Relaxed structures: I4/mmm ZrAl3(101) on C2/m Zn2V2O7(110)

3 cells of ZrAl3(101) on 4 of Zn2V2O7(110), with [13-1] along [1-14]; the film is strained by −0.1% and −0.9% in the plane and +0.4% along its normal. The learned potential PET-MAD placed the film on the substrate, for up to three pairs of terminations. DFT then relaxed up to 6 Å on each side of the interface, with the rest of the substrate held and the rest of the film rigid, and the same atoms of each slab alone.

The interface (54 Al, 112 O, 32 V, 32 Zn and 18 Zr atoms), relaxed in r2SCAN+rVV10:
248
Lattice="9.1547 5.263 0 -1.561 10.5259 0 0 0 44.8" pbc="T T F"
O 3.79 7.652 6.638
O 8.758 7.651 6.638
O 3.01 12.915 6.638
O 7.978 12.915 6.638
O 1.923 5.341 6.769
O 6.89 5.341 6.769
O 1.142 10.604 6.769
O 6.11 10.604 6.769
Zn 0.999 3.667 7.278
Zn 5.967 3.667 7.278
Zn 0.219 8.93 7.278
Zn 5.186 8.93 7.278
V 2.689 6.684 7.492
V 7.657 6.684 7.492
V 1.908 11.947 7.492
V 6.876 11.947 7.492
O 2.31 2.457 8.246
O 1.53 7.72 8.246
O 6.498 7.72 8.246
O 5.717 12.983 8.246
O 3.637 6.012 8.808
O 8.604 6.012 8.808
O 2.856 11.275 8.808
O 7.824 11.275 8.808
O 0.381 3.949 9.132
O 5.348 3.949 9.132
O -0.4 9.212 9.132
O 4.568 9.212 9.132
V -0.548 5.05 10.018
V 4.419 5.051 10.018
V -1.329 10.313 10.018
V 3.639 10.313 10.018
Zn 1.823 2.77 10.274
Zn 1.043 8.033 10.274
Zn 6.01 8.033 10.274
Zn 5.23 13.296 10.274
O 1.154 0.965 10.82
O 0.373 6.228 10.82
O 5.341 6.228 10.82
O 4.56 11.491 10.82
O 3.063 4.314 10.851
O 2.282 9.577 10.851
O 7.25 9.577 10.851
O 6.469 14.84 10.851
O 0.576 3.763 11.679
O 5.543 3.763 11.679
O -0.205 9.025 11.679
O 4.763 9.025 11.679
O 2.533 7.128 11.818
O 7.501 7.128 11.818
O 1.753 12.391 11.818
O 6.72 12.391 11.818
Zn 1.846 5.306 12.225
Zn 6.813 5.306 12.225
Zn 1.065 10.569 12.225
Zn 6.033 10.569 12.225
V 4.232 3.072 12.585
V 3.452 8.335 12.585
V 8.419 8.335 12.585
V 7.639 13.598 12.585
O 3.314 4.16 13.514
O 2.533 9.423 13.514
O 7.501 9.423 13.514
O 6.72 14.686 13.514
O 0.142 2.174 13.8
O -0.638 7.437 13.8
O 4.329 7.437 13.8
O 3.549 12.7 13.8
O 1.158 5.451 14.086
O 6.126 5.451 14.086
O 0.378 10.714 14.086
O 5.345 10.714 14.086
V 1.02 1.276 15.015
V 0.239 6.539 15.015
V 5.207 6.539 15.015
V 4.427 11.802 15.015
Zn 2.626 4.305 15.375
Zn 1.846 9.568 15.375
Zn 6.813 9.568 15.375
Zn 6.033 14.831 15.375
O 1.939 2.483 15.783
O 1.158 7.746 15.783
O 6.126 7.746 15.783
O 5.345 13.009 15.783
O 3.882 5.856 15.939
O 8.85 5.856 15.939
O 3.101 11.12 15.939
O 8.069 11.12 15.939
O 1.37 5.299 16.693
O 6.338 5.299 16.693
O 0.59 10.562 16.693
O 5.557 10.562 16.693
O 4.094 3.409 16.849
O 3.314 8.672 16.849
O 8.281 8.672 16.849
O 7.501 13.935 16.849
Zn 2.626 6.85 17.256
Zn 7.594 6.85 17.256
Zn 1.846 12.113 17.256
Zn 6.813 12.113 17.256
V 0.045 4.617 17.616
V 5.013 4.617 17.616
V -0.735 9.88 17.616
V 4.232 9.88 17.616
O 4.094 5.705 18.545
O 9.062 5.705 18.545
O 3.314 10.967 18.545
O 8.281 10.967 18.545
O 0.923 3.719 18.831
O 5.89 3.719 18.831
O 0.142 8.982 18.831
O 5.11 8.981 18.831
O 2.719 1.733 19.118
O 1.939 6.996 19.118
O 6.906 6.996 19.118
O 6.126 12.258 19.118
V 1.801 2.821 20.047
V 1.02 8.084 20.047
V 5.988 8.084 20.047
V 5.207 13.346 20.047
Zn 3.407 5.85 20.407
Zn 8.374 5.85 20.407
Zn 2.626 11.113 20.407
Zn 7.594 11.113 20.407
O 2.771 3.989 20.848
O 1.884 9.321 20.785
O 6.121 14.568 20.823
O 7.021 9.217 20.855
O 3.847 12.611 20.901
O 0.493 2.14 20.952
O -0.224 7.215 20.974
O 4.753 7.371 21.001
O 6.318 12.151 21.615
O 2.251 6.915 21.74
O 4.072 10.143 21.907
O -0.815 10.152 21.931
O 7.205 6.657 22
O 1.42 11.954 22.042
O 4.851 5.014 22.095
Zn 4.12 3.192 22.162
Zn 7.523 13.665 22.205
Zn 8.44 8.285 22.326
O 0.039 4.914 22.392
Zn 3.542 8.312 22.465
V 4.904 11.501 22.482
V 0.812 6.385 22.655
V 5.809 6.149 22.919
V 0.083 11.219 22.893
O -0.134 7.616 23.404
O 4.001 12.696 23.355
O 0.598 1.797 23.675
O 4.916 7.419 23.726
O 5.912 10.722 23.724
O 3.149 3.471 24.143
O 1.872 6.041 24.145
O 7.724 8.483 24.235
O 6.71 13.756 24.236
O 6.322 5.29 24.345
O 0.66 10.29 24.29
O 2.977 8.785 24.522
V 7.044 9.94 24.735
Zn 2.755 12.542 24.741
V 2.574 4.8 25.049
Zn -0.881 7.817 25.179
V 5.732 14.647 25.295
Zn 8.883 7.082 25.449
V 1.753 9.467 25.434
O 8.14 11.122 25.551
Zn 4.546 7.932 25.679
O 2.589 11.102 25.897
O 4.065 13.6 25.929
O 5.961 9.456 26.035
O 1.191 4.32 26.117
O 8.377 5.151 26.178
O 3.82 5.282 26.242
O 0.758 8.13 26.171
Al 0.017 5.478 26.951
Al 4.342 3.752 27.057
Al 5.223 12.851 27.154
Al 0.891 2.972 27.424
Al 2.668 11.399 27.63
Al 6.307 10.022 27.687
Al 7.351 7.447 28.064
Al 3.743 9.016 28.17
Al 0.119 10.971 28.211
Zr 0.98 8.175 28.288
Zr 6.63 15.102 28.262
Zr 4.581 6.308 28.357
Al 7.531 12.432 28.858
Al 1.949 5.469 28.955
Al 5.639 3.764 29.23
Zr 2.953 2.783 29.407
Zr 8.469 9.8 29.461
Zr 4.862 11.52 29.481
Al 0.136 1.712 29.987
Al 5.741 8.655 30.003
Al 2.142 10.412 30.064
Al 6.647 5.966 30.4
Al 3.012 7.655 30.413
Al -0.55 9.427 30.423
Al 3.924 5.012 30.896
Al 0.363 6.756 30.865
Al 6.032 13.736 30.913
Al 1.27 3.981 31.384
Al 6.839 10.987 31.406
Al 3.251 12.73 31.426
Al 7.723 8.217 31.928
Al 4.139 9.944 31.923
Al 0.555 11.72 31.908
Zr 8.564 5.39 32.446
Zr 4.988 7.137 32.446
Zr 1.412 8.886 32.456
Al 5.925 4.499 32.883
Al 2.353 6.253 32.883
Al 7.936 13.271 32.883
Zr 3.288 3.608 33.317
Zr -0.284 5.362 33.317
Zr 5.298 12.38 33.317
Al 0.541 2.481 33.838
Al 6.124 9.498 33.838
Al 2.552 11.253 33.838
Al 7.012 6.746 34.404
Al 3.44 8.501 34.404
Al -0.132 10.255 34.404
Al 4.35 5.804 34.877
Al 0.778 7.559 34.877
Al 6.361 14.576 34.877
Al 5.258 3.103 35.257
Al 1.686 4.857 35.257
Al 7.269 11.874 35.257
Al 2.539 2.041 35.654
Al 8.121 9.058 35.654
Al 4.55 10.813 35.654
Zr 8.966 6.227 36.391
Zr 5.394 7.981 36.391
Zr 1.822 9.736 36.391
Al 6.31 5.281 36.953
Al 2.738 7.035 36.953
Al -0.834 8.79 36.953
Zr 3.661 4.361 37.182
Zr 0.089 6.116 37.182
Zr 5.671 13.133 37.182
Al 1.02 3.465 37.541
Al 6.603 10.482 37.541
Al 3.031 12.237 37.541
Al 2.153 1.242 38.155
Al 7.735 8.26 38.155
Al 4.164 10.014 38.155

The strained slab of I4/mmm ZrAl3(101) alone (54 Al and 18 Zr atoms), relaxed in r2SCAN+rVV10:
72
Lattice="9.1547 5.263 0 -1.561 10.5259 0 0 0 25.6" pbc="T T F"
Al 3.438 3.869 7.183
Al -0.134 5.623 7.183
Al 5.449 12.64 7.183
Al 0.823 3.017 7.758
Al 6.405 10.034 7.758
Al 2.833 11.788 7.758
Al 7.366 7.429 8.284
Al 3.794 9.183 8.284
Al 0.222 10.937 8.284
Zr 4.617 6.301 8.619
Zr 1.045 8.056 8.619
Zr 6.628 15.073 8.619
Al 5.534 3.622 9.065
Al 1.963 5.376 9.065
Al 7.545 12.393 9.065
Zr 2.902 2.738 9.776
Zr 8.484 9.755 9.776
Zr 4.912 11.509 9.776
Al 0.179 1.664 10.191
Al 5.761 8.681 10.191
Al 2.189 10.435 10.191
Al 6.657 5.948 10.604
Al 3.085 7.702 10.604
Al -0.487 9.456 10.604
Al 3.97 4.959 11.099
Al 0.398 6.713 11.099
Al 5.981 13.73 11.099
Al 1.28 3.958 11.668
Al 6.862 10.976 11.668
Al 3.291 12.73 11.668
Al 7.728 8.176 12.162
Al 4.156 9.93 12.162
Al 0.584 11.684 12.162
Zr 8.579 5.35 12.669
Zr 5.007 7.104 12.669
Zr 1.435 8.859 12.669
Al 5.945 4.474 13.126
Al 2.374 6.228 13.126
Al 7.956 13.245 13.126
Zr 3.308 3.583 13.56
Zr -0.264 5.337 13.56
Zr 5.318 12.354 13.56
Al 0.561 2.456 14.082
Al 6.144 9.473 14.082
Al 2.572 11.227 14.082
Al 7.032 6.721 14.648
Al 3.46 8.475 14.648
Al -0.112 10.229 14.648
Al 4.37 5.779 15.12
Al 0.798 7.533 15.12
Al 6.381 14.551 15.12
Al 5.278 3.077 15.501
Al 1.706 4.832 15.501
Al 7.289 11.849 15.501
Al 2.559 2.016 15.897
Al 8.141 9.033 15.897
Al 4.569 10.787 15.897
Zr 8.986 6.202 16.634
Zr 5.414 7.956 16.634
Zr 1.842 9.71 16.634
Al 6.33 5.256 17.197
Al 2.758 7.01 17.197
Al -0.814 8.764 17.197
Zr 3.68 4.336 17.426
Zr 0.109 6.09 17.426
Zr 5.691 13.108 17.426
Al 1.04 3.44 17.785
Al 6.623 10.457 17.785
Al 3.051 12.211 17.785
Al 7.755 8.235 18.399
Al 4.184 9.989 18.399
Al 0.612 11.743 18.399

The interface (54 Al, 112 O, 32 V, 32 Zn and 18 Zr atoms), relaxed in r2SCAN+rVV10:
248
Lattice="9.1547 5.263 0 -1.561 10.5259 0 0 0 44.8" pbc="T T F"
O 3.79 7.652 6.671
O 8.758 7.651 6.671
O 3.01 12.915 6.671
O 7.978 12.915 6.671
O 1.923 5.341 6.803
O 6.89 5.341 6.803
O 1.142 10.604 6.803
O 6.11 10.604 6.803
Zn 0.999 3.667 7.312
Zn 5.967 3.667 7.312
Zn 0.219 8.93 7.312
Zn 5.186 8.93 7.312
V 2.689 6.684 7.526
V 7.657 6.684 7.526
V 1.908 11.947 7.526
V 6.876 11.947 7.526
O 2.31 2.457 8.279
O 1.53 7.72 8.279
O 6.498 7.72 8.279
O 5.717 12.983 8.279
O 3.637 6.012 8.842
O 8.604 6.012 8.842
O 2.856 11.275 8.842
O 7.824 11.275 8.842
O 0.381 3.949 9.165
O 5.348 3.949 9.165
O -0.4 9.212 9.165
O 4.568 9.212 9.165
V -0.548 5.05 10.051
V 4.419 5.051 10.051
V -1.329 10.313 10.051
V 3.639 10.313 10.051
Zn 1.823 2.77 10.308
Zn 1.043 8.033 10.308
Zn 6.01 8.033 10.308
Zn 5.23 13.296 10.308
O 1.154 0.965 10.854
O 3.063 4.314 10.885
O 0.373 6.228 10.854
O 5.341 6.228 10.854
O 2.282 9.577 10.885
O 7.25 9.577 10.885
O 4.56 11.491 10.854
O 6.469 14.84 10.885
O 0.576 3.763 11.712
O 5.543 3.763 11.712
O -0.205 9.025 11.712
O 4.763 9.025 11.712
O 2.533 7.128 11.851
O 7.501 7.128 11.851
O 1.753 12.391 11.851
O 6.72 12.391 11.851
Zn 1.846 5.306 12.258
Zn 6.813 5.306 12.258
Zn 1.065 10.569 12.258
Zn 6.033 10.569 12.258
V 4.232 3.072 12.618
V 3.452 8.335 12.618
V 8.419 8.335 12.618
V 7.639 13.598 12.618
O 3.314 4.16 13.547
O 2.533 9.423 13.547
O 7.501 9.423 13.547
O 6.72 14.686 13.547
O 0.142 2.174 13.834
O -0.638 7.437 13.834
O 4.329 7.437 13.834
O 3.549 12.7 13.834
O 1.158 5.451 14.12
O 6.126 5.451 14.12
O 0.378 10.714 14.12
O 5.345 10.714 14.12
V 1.02 1.276 15.049
V 0.239 6.539 15.049
V 5.207 6.539 15.049
V 4.427 11.802 15.049
Zn 2.626 4.305 15.409
Zn 1.846 9.568 15.409
Zn 6.813 9.568 15.409
Zn 6.033 14.831 15.409
O 1.939 2.483 15.816
O 1.158 7.746 15.816
O 6.126 7.746 15.816
O 5.345 13.009 15.816
O 3.882 5.856 15.972
O 8.85 5.856 15.972
O 3.101 11.12 15.972
O 8.069 11.12 15.972
O 1.37 5.299 16.726
O 6.338 5.299 16.726
O 0.59 10.562 16.726
O 5.557 10.562 16.726
O 4.094 3.409 16.882
O 3.314 8.672 16.882
O 8.281 8.672 16.882
O 7.501 13.935 16.882
Zn 2.626 6.85 17.29
Zn 7.594 6.85 17.29
Zn 1.846 12.113 17.29
Zn 6.813 12.113 17.29
V 0.045 4.617 17.65
V 5.013 4.617 17.65
V -0.735 9.88 17.65
V 4.232 9.88 17.65
O 4.094 5.705 18.578
O 9.062 5.705 18.578
O 3.314 10.967 18.578
O 8.281 10.967 18.578
O 0.923 3.719 18.865
O 5.89 3.719 18.865
O 0.142 8.982 18.865
O 5.11 8.981 18.865
O 2.719 1.733 19.151
O 1.939 6.996 19.151
O 6.906 6.996 19.151
O 6.126 12.258 19.151
V 1.801 2.821 20.08
V 1.02 8.084 20.08
V 5.988 8.084 20.08
V 5.207 13.346 20.08
Zn 3.407 5.85 20.44
Zn 8.374 5.85 20.44
Zn 2.626 11.113 20.44
Zn 7.594 11.113 20.44
O 2.728 4 20.833
O 6.128 14.53 20.849
O -0.286 7.327 20.922
O 2.036 9.245 20.89
O 6.963 9.305 20.854
O 0.49 2.132 21.034
O 4.617 7.413 20.955
O 3.935 12.588 21.053
O 7.053 6.873 21.694
O 2.112 6.606 21.845
O 1.377 12.111 21.836
O 4.782 4.934 21.934
O -0.928 10.228 21.879
O 6.455 12.123 21.891
Zn 3.492 8.472 22.182
Zn 7.749 13.641 22.22
Zn 4.203 3.093 22.337
Zn 8.239 8.405 22.347
O 4.253 10.301 22.312
O 0.054 4.862 22.369
V 1.45 1.012 22.623
V 5.747 6.157 22.64
V 5.104 11.647 22.873
V 0.935 6.127 22.988
O 0.417 2.082 23.589
O -0.247 7.321 23.587
O 4.804 7.26 23.568
O 4.321 13.131 23.626
O 6.706 5.218 23.709
O 2.381 8.241 23.803
O 0.64 10.563 23.885
O 7.273 8.617 24.271
O 6.08 11.125 24.33
O 3.156 2.762 24.486
O 1.812 5.475 24.457
V 1.869 9.617 24.65
V 5.148 14.324 24.806
O 3.169 10.649 24.89
Zn 3.523 6.949 24.995
O 6.858 14.085 25.013
O 4.334 4.934 25.28
Zn 8.776 7.481 25.287
V 6.549 9.764 25.275
V 2.718 4.144 25.351
Zn -0.866 7.489 25.39
Zn 2.542 12.137 25.919
O 0.77 8.919 25.963
O 6.762 5.138 26.284
O 4.724 13.223 26.305
O 5.155 9.476 26.431
O 7.786 10.088 26.553
O 1.471 3.492 26.728
Al 4.07 8.178 27.111
Al 7.542 6.477 27.169
Al 0.289 10.194 27.175
Zr 4.775 5.394 27.273
Zr 6.557 14.158 27.302
Zr 1.321 7.406 27.426
Al 7.819 11.547 27.713
Al 3.985 13.176 27.945
Al 2.135 4.705 27.96
Zr -0.431 3.535 28.087
Zr 2.894 1.987 28.322
Zr 5.043 10.567 28.295
Al 2.344 9.588 28.939
Al 0.24 0.738 28.98
Al 5.962 7.708 28.965
Al -0.405 8.554 29.308
Al 6.738 4.958 29.422
Al 3.277 6.827 29.38
Al 0.475 5.822 29.731
Al 4.067 4.058 29.805
Al 6.096 12.768 29.757
Al 7.033 10.033 30.201
Al 1.354 3.091 30.318
Al 3.369 11.774 30.296
Al 7.881 7.303 30.841
Al 4.313 9.073 30.804
Al 0.716 10.833 30.799
Zr 1.566 7.969 31.31
Zr 7.142 14.949 31.345
Zr 5.144 6.196 31.361
Al 6.064 3.54 31.794
Al 2.487 5.32 31.771
Al 8.087 12.33 31.776
Zr 3.421 2.678 32.217
Zr -0.153 4.443 32.215
Zr 5.455 11.432 32.181
Al 0.699 1.579 32.756
Al 6.282 8.596 32.756
Al 2.71 10.35 32.756
Al 7.189 5.871 33.222
Al 3.617 7.626 33.222
Al 0.045 9.38 33.222
Al 4.483 4.84 33.747
Al 0.911 6.595 33.747
Al 6.493 13.612 33.747
Al 1.791 3.846 34.257
Al 7.374 10.864 34.257
Al 3.802 12.618 34.257
Al 8.268 8.129 34.711
Al 4.696 9.883 34.711
Al 1.124 11.637 34.711
Zr 9.113 5.283 35.164
Zr 5.541 7.037 35.164
Zr 1.969 8.792 35.164
Al 6.486 4.412 35.7
Al 2.914 6.166 35.7
Al -0.658 7.921 35.7
Zr 3.833 3.498 36.202
Zr 0.261 5.252 36.202
Zr 5.844 12.269 36.202
Al 1.081 2.362 36.593
Al 6.664 9.38 36.593
Al 3.092 11.134 36.593
Al 7.595 6.705 37.158
Al 4.023 8.459 37.158
Al 0.451 10.213 37.158
Al 4.955 5.811 37.735
Al 1.383 7.565 37.735
Al 6.966 14.582 37.735
Al 2.391 5.088 38.145
Al 7.974 12.105 38.145
Al 4.402 13.859 38.145

The strained slab of I4/mmm ZrAl3(101) alone (54 Al and 18 Zr atoms), relaxed in r2SCAN+rVV10:
72
Lattice="9.1547 5.263 0 -1.561 10.5259 0 0 0 24" pbc="T T F"
Al 7.468 6.432 6.485
Al 3.896 8.186 6.485
Al 0.324 9.94 6.485
Zr 4.77 5.431 6.77
Zr 1.199 7.185 6.769
Zr 6.781 14.203 6.769
Al 2.112 4.508 7.134
Al 7.695 11.525 7.134
Al 4.123 13.279 7.134
Zr 3.036 1.846 7.638
Zr 8.619 8.864 7.638
Zr 5.047 10.618 7.638
Al 0.308 0.737 8.244
Al 5.891 7.755 8.244
Al 2.319 9.509 8.244
Al 6.763 4.982 8.693
Al 3.191 6.736 8.693
Al -0.381 8.49 8.693
Al 4.074 3.993 9.116
Al 0.502 5.747 9.116
Al 6.085 12.765 9.116
Al 1.377 2.981 9.621
Al 6.96 9.998 9.621
Al 3.388 11.753 9.621
Al 7.865 7.283 10.131
Al 4.293 9.037 10.131
Al 0.721 10.791 10.131
Zr 5.122 6.158 10.692
Zr 1.55 7.913 10.692
Zr 7.133 14.93 10.692
Al 6.059 3.522 11.142
Al 2.487 5.276 11.142
Al 8.07 12.293 11.142
Zr 3.421 2.636 11.557
Zr -0.151 4.39 11.557
Zr 5.432 11.408 11.557
Al 0.689 1.546 12.105
Al 6.272 8.563 12.105
Al 2.7 10.317 12.105
Al 7.179 5.838 12.571
Al 3.607 7.592 12.571
Al 0.035 9.347 12.571
Al 4.472 4.807 13.096
Al 0.9 6.561 13.096
Al 6.483 13.579 13.096
Al 1.781 3.813 13.606
Al 7.364 10.83 13.606
Al 3.792 12.585 13.606
Al 8.258 8.095 14.06
Al 4.686 9.85 14.06
Al 1.114 11.604 14.06
Zr 9.102 5.25 14.514
Zr 5.53 7.004 14.514
Zr 1.959 8.758 14.514
Al 6.476 4.379 15.049
Al 2.904 6.133 15.049
Al -0.668 7.887 15.049
Zr 3.823 3.464 15.551
Zr 0.251 5.219 15.551
Zr 5.834 12.236 15.551
Al 1.071 2.329 15.942
Al 6.654 9.346 15.942
Al 3.082 11.101 15.942
Al 7.585 6.671 16.507
Al 4.013 8.426 16.507
Al 0.441 10.18 16.507
Al 4.945 5.777 17.084
Al 1.373 7.532 17.084
Al 6.956 14.549 17.084
Al 2.381 5.054 17.493
Al 7.964 12.072 17.493
Al 4.392 13.826 17.493

The interface (54 Al, 112 O, 32 V, 32 Zn and 18 Zr atoms), relaxed in r2SCAN+rVV10:
248
Lattice="9.1547 5.263 0 -1.561 10.5259 0 0 0 44.8" pbc="T T F"
O 3.79 7.652 6.642
O 8.758 7.651 6.642
O 3.01 12.915 6.642
O 7.978 12.915 6.642
O 1.923 5.341 6.774
O 6.89 5.341 6.774
O 1.142 10.604 6.774
O 6.11 10.604 6.774
Zn 0.999 3.667 7.283
Zn 5.967 3.667 7.283
Zn 0.219 8.93 7.283
Zn 5.186 8.93 7.283
V 2.689 6.684 7.497
V 7.657 6.684 7.497
V 1.908 11.947 7.497
V 6.876 11.947 7.497
O 2.31 2.457 8.25
O 1.53 7.72 8.25
O 6.498 7.72 8.25
O 5.717 12.983 8.25
O 3.637 6.012 8.813
O 8.604 6.012 8.813
O 2.856 11.275 8.813
O 7.824 11.275 8.813
O 0.381 3.949 9.136
O 5.348 3.949 9.136
O -0.4 9.212 9.136
O 4.568 9.212 9.136
V -0.548 5.05 10.022
V 4.419 5.051 10.022
V -1.329 10.313 10.022
V 3.639 10.313 10.022
Zn 1.823 2.77 10.279
Zn 1.043 8.033 10.279
Zn 6.01 8.033 10.279
Zn 5.23 13.296 10.279
O 1.154 0.965 10.825
O 0.373 6.228 10.825
O 5.341 6.228 10.825
O 4.56 11.491 10.825
O 3.063 4.314 10.856
O 2.282 9.577 10.856
O 7.25 9.577 10.856
O 6.469 14.84 10.856
O 0.576 3.763 11.684
O 5.543 3.763 11.684
O -0.205 9.025 11.684
O 4.763 9.025 11.684
O 2.533 7.128 11.822
O 7.501 7.128 11.822
O 1.753 12.391 11.822
O 6.72 12.391 11.822
Zn 1.846 5.306 12.23
Zn 6.813 5.306 12.23
Zn 1.065 10.569 12.23
Zn 6.033 10.569 12.23
V 4.232 3.072 12.59
V 3.452 8.335 12.59
V 8.419 8.335 12.59
V 7.639 13.598 12.59
O 3.314 4.16 13.518
O 2.533 9.423 13.518
O 7.501 9.423 13.518
O 6.72 14.686 13.518
O 0.142 2.174 13.805
O -0.638 7.437 13.805
O 4.329 7.437 13.805
O 3.549 12.7 13.805
O 1.158 5.451 14.091
O 6.126 5.451 14.091
O 0.378 10.714 14.091
O 5.345 10.714 14.091
V 1.02 1.276 15.02
V 0.239 6.539 15.02
V 5.207 6.539 15.02
V 4.427 11.802 15.02
Zn 2.626 4.305 15.38
Zn 1.846 9.568 15.38
Zn 6.813 9.568 15.38
Zn 6.033 14.831 15.38
O 1.939 2.483 15.787
O 1.158 7.746 15.787
O 6.126 7.746 15.787
O 5.345 13.009 15.787
O 3.882 5.856 15.943
O 8.85 5.856 15.943
O 3.101 11.12 15.943
O 8.069 11.12 15.943
O 1.37 5.299 16.698
O 6.338 5.299 16.698
O 0.59 10.562 16.698
O 5.557 10.562 16.698
O 4.094 3.409 16.854
O 3.314 8.672 16.854
O 8.281 8.672 16.854
O 7.501 13.935 16.854
Zn 2.626 6.85 17.261
Zn 7.594 6.85 17.261
Zn 1.846 12.113 17.261
Zn 6.813 12.113 17.261
V 0.045 4.617 17.621
V 5.013 4.617 17.621
V -0.735 9.88 17.621
V 4.232 9.88 17.621
O 4.094 5.705 18.55
O 9.062 5.705 18.55
O 3.314 10.967 18.55
O 8.281 10.967 18.55
O 0.923 3.719 18.836
O 5.89 3.719 18.836
O 0.142 8.982 18.836
O 5.11 8.981 18.836
O 2.719 1.733 19.122
O 1.939 6.996 19.122
O 6.906 6.996 19.122
O 6.126 12.258 19.122
V 1.801 2.821 20.051
V 1.02 8.084 20.051
V 5.988 8.084 20.051
V 5.207 13.346 20.051
Zn 3.407 5.85 20.411
Zn 8.374 5.85 20.411
Zn 2.626 11.113 20.411
Zn 7.594 11.113 20.411
O 6.148 14.574 20.709
O 2.82 4.018 20.842
O 2.019 9.245 20.835
O 0.451 2.14 20.95
O 6.939 9.213 20.87
O 4.764 7.272 21.016
O -0.266 7.399 20.985
O 3.898 12.608 21.056
O 6.29 12.072 21.598
O 1.387 12.096 21.678
O -0.134 5.038 21.827
O -0.891 10.258 21.841
O 2.175 6.792 21.947
O 7.246 6.673 22.126
Zn 7.589 13.69 22.097
Zn 8.348 8.489 22.175
O 4.28 10.089 22.209
Zn 4.136 3.149 22.301
V 1.571 0.982 22.55
Zn 3.413 8.307 22.453
O 5.072 4.881 22.561
V 4.936 11.565 22.642
V 0.672 6.27 22.717
V 5.872 6.236 23.091
O 6.091 14.006 23.345
O 0.8 2.336 23.46
O -0.395 7.398 23.556
O 3.806 12.432 23.609
O 4.81 7.421 23.713
O 0.861 10.609 23.84
O 6.157 11.142 23.998
O 1.142 5.222 24.052
O 7.535 8.611 24.086
O 3.197 3.267 24.182
O 2.712 8.611 24.495
V 1.611 3.634 24.664
O 6.629 5.892 24.826
Zn 8.438 6.993 24.832
V 6.084 14.662 24.83
V 6.719 9.815 24.972
V 1.659 9.794 25.122
Zn 7.505 12.554 25.064
O 7.58 15.715 25.068
Zn 3.024 12.964 25.331
Zn 4.167 7.693 25.687
O 0.512 2.776 25.883
O 6.132 3.708 25.89
O 5.365 9.327 25.929
O 2.475 11.033 26.006
O 7.741 10.782 26.186
O 2.188 4.515 26.38
O 0.562 9.08 26.354
Al 5.991 5.481 26.563
Al -1.142 9.615 26.591
Al 2.211 6.269 26.916
Al 5.382 13.276 27.327
Al 3.602 4.063 27.483
Al -0.354 6.027 27.62
Zr 0.736 3.217 27.818
Zr 6.157 10.18 27.79
Zr 2.67 11.862 27.921
Al 7.181 7.517 28.319
Al 3.593 9.268 28.535
Zr 4.474 6.624 28.65
Zr 0.922 8.405 28.599
Al -0.028 11.144 28.581
Zr 8.079 4.938 28.896
Al 7.311 12.629 29.344
Al 5.43 3.775 29.431
Al 1.813 5.507 29.484
Al 8.222 9.768 29.806
Al 4.688 11.527 29.843
Al 2.703 2.834 29.853
Al -0.062 1.842 30.322
Al 5.578 8.762 30.282
Al 1.978 10.52 30.324
Al 6.415 6.091 30.794
Al 2.845 7.765 30.782
Al -0.685 9.537 30.802
Al 3.787 5.067 31.302
Al 0.166 6.82 31.251
Al 5.782 13.847 31.321
Zr 1.018 3.961 31.823
Zr 6.612 10.974 31.798
Zr 3.039 12.716 31.814
Al 1.951 1.308 32.266
Al 7.531 8.33 32.287
Al 3.974 10.067 32.254
Zr 8.476 5.694 32.747
Zr 4.905 7.448 32.747
Zr 1.333 9.202 32.747
Al 5.748 4.596 33.251
Al 2.176 6.351 33.251
Al 7.759 13.368 33.251
Al 3.063 3.599 33.726
Al -0.509 5.353 33.726
Al 5.074 12.371 33.726
Al 0.367 2.589 34.278
Al 5.95 9.607 34.278
Al 2.378 11.361 34.278
Al 6.843 6.878 34.777
Al 3.271 8.633 34.777
Al -0.301 10.387 34.777
Al 4.157 5.878 35.186
Al 0.585 7.633 35.186
Al 6.168 14.65 35.186
Zr 5.007 3.054 35.624
Zr 1.435 4.808 35.624
Zr 7.018 11.825 35.624
Al 2.37 2.158 36.315
Al 7.953 9.175 36.315
Al 4.381 10.929 36.315
Zr 8.87 6.498 36.744
Zr 5.299 8.252 36.744
Zr 1.727 10.006 36.744
Al 6.127 5.38 37.082
Al 2.555 7.134 37.082
Al -1.017 8.889 37.082
Al 3.507 4.519 37.607
Al -0.065 6.273 37.607
Al 5.518 13.29 37.607
Al 0.845 3.574 38.205
Al 6.428 10.591 38.205
Al 2.856 12.345 38.205
